Relaxed structures from a DFT study of the reaction Ti-O + H2O → Ti-OH + H-O of one molecule with one Ti-O bond in amorphous TiO2

They can include metastable forms, forms that only their symmetry keeps from distorting, and reference structures, such as a clean host or a free molecule. Many lattices were held, and may come from another functional. Learned potentials proposed many of the starting structures, and made any amorphous part.

A cell of the film with the gas or its products, at a minimum along the reaction's path (2 H, 73 O and 36 Ti atoms), relaxed in r2SCAN+rVV10:
111
Lattice="10.6624 0.0997 0.0212 0.0999 10.5433 0.1123 0.0217 0.1179 11.0755" pbc="T T T"
O 6.479 1.748 0.05
Ti 6.931 3.48 0.204
O 7.404 5.6 0.378
O 0.245 9.026 0.362
O 3.097 9.107 0.468
Ti 9.06 6.331 0.64
Ti 5.002 8.716 0.825
O 9.668 1.09 1.031
O 10.196 4.98 1.086
Ti 9.724 2.91 1.259
Ti 9.367 9.897 1.3
O 5.453 3.778 1.526
Ti 1.571 8.514 1.571
Ti 1.393 4.85 1.709
O 9.05 7.849 1.717
Ti 4.63 5.488 1.807
O 1.412 6.778 1.815
O 0.868 2.947 1.889
O 7.9 3.521 1.876
O 5.991 9.677 1.951
O 4.399 7.426 2.24
O 3.183 4.907 2.666
O 0.328 9.119 2.945
O 2.746 9.373 2.931
Ti 6.491 3.449 3.118
O 9.503 2.481 3.241
O 8.671 9.98 3.157
O 6.086 5.467 3.265
O 4.408 0.876 3.356
O 6.969 1.608 3.386
O 2.024 1.389 3.546
O 9.062 6.049 3.505
O 0.757 4.634 3.56
Ti 9.345 8.039 3.551
Ti 5.999 10.511 3.56
Ti 0.551 2.643 3.817
Ti 3.712 8.034 3.916
Ti 1.546 10.171 4.202
Ti 8.558 0.962 4.275
O 4.702 3.257 4.279
O 7.682 7.854 4.356
O 5.143 8.924 4.423
O 10.55 0.792 4.474
Ti 7.408 5.905 4.562
O 7.461 3.936 4.666
Ti 3.528 1.706 4.754
Ti 10.359 5.534 4.891
Ti 3.674 4.569 5.012
O 3.76 6.501 4.997
O 10.462 7.513 5.025
O 2.147 8.559 5.153
O 7.137 10.273 5.179
O 2.42 3.271 5.423
O 10.442 3.586 5.504
H 10.339 10.524 5.636
O 2.129 0.485 5.828
Ti 6.693 8.59 5.847
O 4.736 0.984 5.939
O 6.253 6.635 5.927
H 9.851 8.916 5.94
O 8.438 1.663 6.018
O 8.773 5.505 5.983
O 1.206 5.55 6.064
O 9.718 9.869 6.146
Ti 8.422 3.579 6.347
Ti 1.35 7.448 6.527
O 4.491 4.677 6.648
Ti 4.618 6.84 6.918
O 5.113 8.67 6.991
Ti 1.014 3.863 7.134
O 8.021 8.529 7.087
O 7.028 3.726 7.376
Ti 5.021 0.234 7.514
O 2.813 6.883 7.505
Ti 1.501 0.381 7.591
O 1.258 9.069 7.635
O 10.559 7.195 7.773
Ti 8.72 10.558 7.777
O 10.34 1.021 7.872
O 9.833 3.707 7.868
O 1.805 2.38 8
Ti 5.316 3.669 8.199
O 6.825 10.34 8.287
O 5.236 1.917 8.389
Ti 8.911 7.508 8.411
O 3.465 10.573 8.362
O 1.483 4.83 8.59
O 4.795 6.401 8.711
O 7.463 6.471 8.758
O 9.457 9.32 8.93
O 8.254 1.306 9.086
O 3.699 4.091 9.141
Ti 9.733 2.468 9.213
Ti 2.999 5.905 9.476
Ti 0.629 8.584 9.492
O 1.468 10.32 9.685
O 6.136 4.324 9.775
Ti 2.157 3.197 9.863
O 1.889 7.363 9.917
Ti 6.214 6.305 10.036
Ti 6.801 0.443 10.102
O 9.689 7.198 10.2
Ti 3.24 10.638 10.272
O 0.423 2.619 10.353
O 5.12 10.241 10.44
O 8.726 3.336 10.63
O 3.029 1.796 10.652
O 6.172 7.925 10.896
O 2.125 4.701 11.062
O 4.352 6.021 11.102
O 8.03 9.986 11.194

A cell of the film with the gas or its products, at a minimum along the reaction's path (2 H, 73 O and 36 Ti atoms), relaxed in r2SCAN+rVV10:
111
Lattice="10.6624 0.0997 0.0212 0.0999 10.5433 0.1123 0.0217 0.1179 11.0755" pbc="T T T"
O 6.473 1.751 0.041
O 8.098 9.953 0.14
Ti 6.936 3.479 0.183
O 7.414 5.656 0.375
O 0.249 9.084 0.435
O 3.122 9.132 0.5
Ti 9.06 6.385 0.729
Ti 5.042 8.682 0.769
O 10.26 5.027 1.108
O 9.693 1.165 1.23
Ti 9.798 2.991 1.306
Ti 9.382 9.953 1.388
O 5.518 3.804 1.522
Ti 1.605 8.578 1.607
Ti 1.433 4.944 1.746
O 7.971 3.58 1.835
Ti 4.716 5.518 1.792
O 1.475 6.836 1.828
O 9.019 7.933 1.775
O 1.016 2.981 1.947
O 6.173 9.476 1.903
O 4.418 7.445 2.222
O 3.287 4.929 2.698
O 0.3 9.145 3.004
O 2.76 9.361 2.983
O 4.822 0.867 3.087
Ti 6.62 3.451 3.103
O 6.177 5.584 3.174
O 8.557 10.08 3.238
O 9.615 2.841 3.318
O 7.161 1.659 3.388
O 2.257 1.253 3.515
O 9.127 6.135 3.497
Ti 6.37 10.386 3.454
O 0.851 4.772 3.564
Ti 9.382 8.084 3.628
Ti 0.824 2.691 3.815
Ti 3.781 8.074 3.913
O 0.045 0.892 4.114
Ti 8.879 1.279 4.215
O 4.904 3.324 4.2
Ti 3.851 1.736 4.338
Ti 1.541 10.165 4.287
O 5.263 8.922 4.362
Ti 7.443 5.972 4.495
O 7.74 7.934 4.457
O 7.499 4.058 4.633
Ti 3.684 4.577 4.825
Ti 10.432 5.552 4.92
O 2.484 3.237 4.984
O 3.737 6.499 4.953
O 10.519 7.553 5.091
O 2.221 8.564 5.22
O 6.932 10.303 5.431
O 10.542 3.676 5.578
H 7.921 10.268 5.61
O 4.424 0.845 5.773
O 1.694 0.412 5.915
O 8.457 1.916 5.884
O 6.228 6.578 5.902
H 9.599 9.242 5.905
O 8.811 5.587 5.971
Ti 6.587 8.432 5.98
O 9.424 10.201 5.965
O 1.226 5.581 6.151
Ti 8.424 3.728 6.37
O 4.368 4.662 6.564
Ti 1.301 7.524 6.556
Ti 4.487 6.734 6.882
O 5.023 8.575 6.977
O 8.005 8.537 7.14
O 6.963 3.882 7.317
Ti 0.883 3.987 7.288
Ti 4.983 0.32 7.405
Ti 1.436 0.438 7.638
O 2.785 6.9 7.576
O 1.185 9.057 7.705
Ti 8.739 10.549 7.833
O 10.533 7.165 7.853
O 10.272 1.045 7.97
O 1.721 2.474 7.999
O 9.751 3.785 7.959
O 5.159 2.025 8.094
Ti 5.267 3.792 8.118
O 6.745 10.386 8.299
O 3.474 10.619 8.347
Ti 8.905 7.513 8.456
O 4.843 6.244 8.634
O 1.428 4.911 8.748
O 7.526 6.382 8.738
O 9.436 9.339 8.979
O 8.181 1.371 9.07
O 3.658 4.093 9.135
Ti 9.702 2.482 9.262
Ti 3.016 5.912 9.513
Ti 0.629 8.571 9.563
O 1.484 10.301 9.736
O 6.137 4.296 9.769
Ti 2.138 3.232 9.928
Ti 6.253 6.285 9.993
O 1.904 7.386 9.985
Ti 6.811 0.431 10.117
O 9.669 7.244 10.286
Ti 3.247 10.651 10.274
O 0.413 2.623 10.418
O 5.123 10.289 10.506
O 3.036 1.811 10.644
O 8.747 3.345 10.664
O 6.168 7.978 10.705
O 2.205 4.718 11.123
O 4.403 6.073 11.082

A cell of the film after the reaction (2 H, 73 O and 36 Ti atoms), relaxed in r2SCAN+rVV10:
111
Lattice="10.6624 0.0997 0.0212 0.0999 10.5433 0.1123 0.0217 0.1179 11.0755" pbc="T T T"
O 6.526 1.741 0.066
Ti 6.938 3.488 0.225
O 7.403 5.656 0.39
O 0.266 9.091 0.407
O 3.099 9.168 0.482
Ti 9.063 6.381 0.679
Ti 4.992 8.682 0.749
O 9.681 1.141 1.113
O 10.224 5.026 1.11
Ti 9.75 2.957 1.359
Ti 9.384 9.945 1.353
O 5.485 3.784 1.548
Ti 1.589 8.582 1.624
Ti 1.405 4.923 1.735
Ti 4.685 5.498 1.818
O 1.454 6.838 1.83
O 9.062 7.898 1.76
O 6.034 9.646 1.823
O 0.94 2.984 1.927
O 7.924 3.56 1.89
O 4.426 7.463 2.228
O 3.24 4.926 2.708
O 0.307 9.186 2.99
O 2.756 9.381 2.982
Ti 6.55 3.399 3.16
O 8.595 10.029 3.188
O 9.573 2.619 3.297
O 6.102 5.524 3.255
O 4.627 0.83 3.373
O 7.094 1.624 3.446
Ti 6.22 10.462 3.423
O 2.166 1.322 3.503
O 9.063 6.091 3.502
O 0.799 4.723 3.558
Ti 9.378 8.083 3.605
Ti 0.704 2.673 3.831
Ti 3.777 8.081 3.917
O 4.775 3.241 4.266
Ti 1.54 10.194 4.306
O 0.031 0.898 4.421
Ti 8.796 0.985 4.41
O 7.74 7.928 4.445
O 5.273 8.925 4.376
Ti 7.432 5.945 4.52
Ti 3.624 1.681 4.684
O 7.469 3.996 4.672
Ti 3.668 4.568 4.885
Ti 10.389 5.535 4.897
O 3.75 6.514 4.956
O 10.545 7.481 5
O 2.425 3.245 5.18
O 2.191 8.585 5.196
O 7.091 10.386 5.293
H 6.406 0.549 5.56
O 10.47 3.646 5.554
O 2.208 0.522 5.836
O 6.24 6.632 5.931
H 9.244 9.134 5.939
O 9.622 10.034 5.921
O 4.827 1.02 5.997
O 8.774 5.561 5.981
Ti 6.596 8.472 5.955
O 8.421 1.782 6.053
O 1.221 5.561 6.106
Ti 8.409 3.688 6.388
Ti 1.276 7.499 6.507
O 4.406 4.687 6.596
Ti 4.5 6.766 6.906
O 5.059 8.62 6.992
O 8.03 8.559 7.09
Ti 0.929 3.949 7.222
O 6.967 3.829 7.356
O 2.77 6.917 7.522
Ti 5.013 0.342 7.628
Ti 1.484 0.416 7.564
O 1.226 9.116 7.629
Ti 8.788 10.614 7.687
O 10.338 1.075 7.847
O 10.523 7.197 7.766
O 9.774 3.778 7.932
O 1.786 2.468 7.969
Ti 5.276 3.762 8.204
O 6.837 10.397 8.243
O 5.214 2.003 8.434
Ti 8.92 7.554 8.441
O 3.421 10.628 8.376
O 1.428 4.9 8.688
O 4.801 6.332 8.681
O 7.495 6.46 8.741
O 9.491 9.376 8.895
O 8.253 1.346 9.075
O 3.663 4.133 9.136
Ti 9.699 2.512 9.264
Ti 2.974 5.949 9.514
Ti 0.63 8.678 9.533
O 1.446 10.39 9.69
O 6.134 4.33 9.8
Ti 2.135 3.244 9.894
O 1.894 7.433 9.924
Ti 6.24 6.314 10.008
Ti 6.852 0.445 10.098
Ti 3.14 0.153 10.172
O 9.675 7.266 10.241
O 0.438 2.614 10.361
O 5.118 10.287 10.368
O 3.044 1.849 10.664
O 8.745 3.369 10.674
O 6.177 7.992 10.748
O 2.161 4.747 11.095
O 4.382 6.09 11.117
O 8.103 10.013 11.184
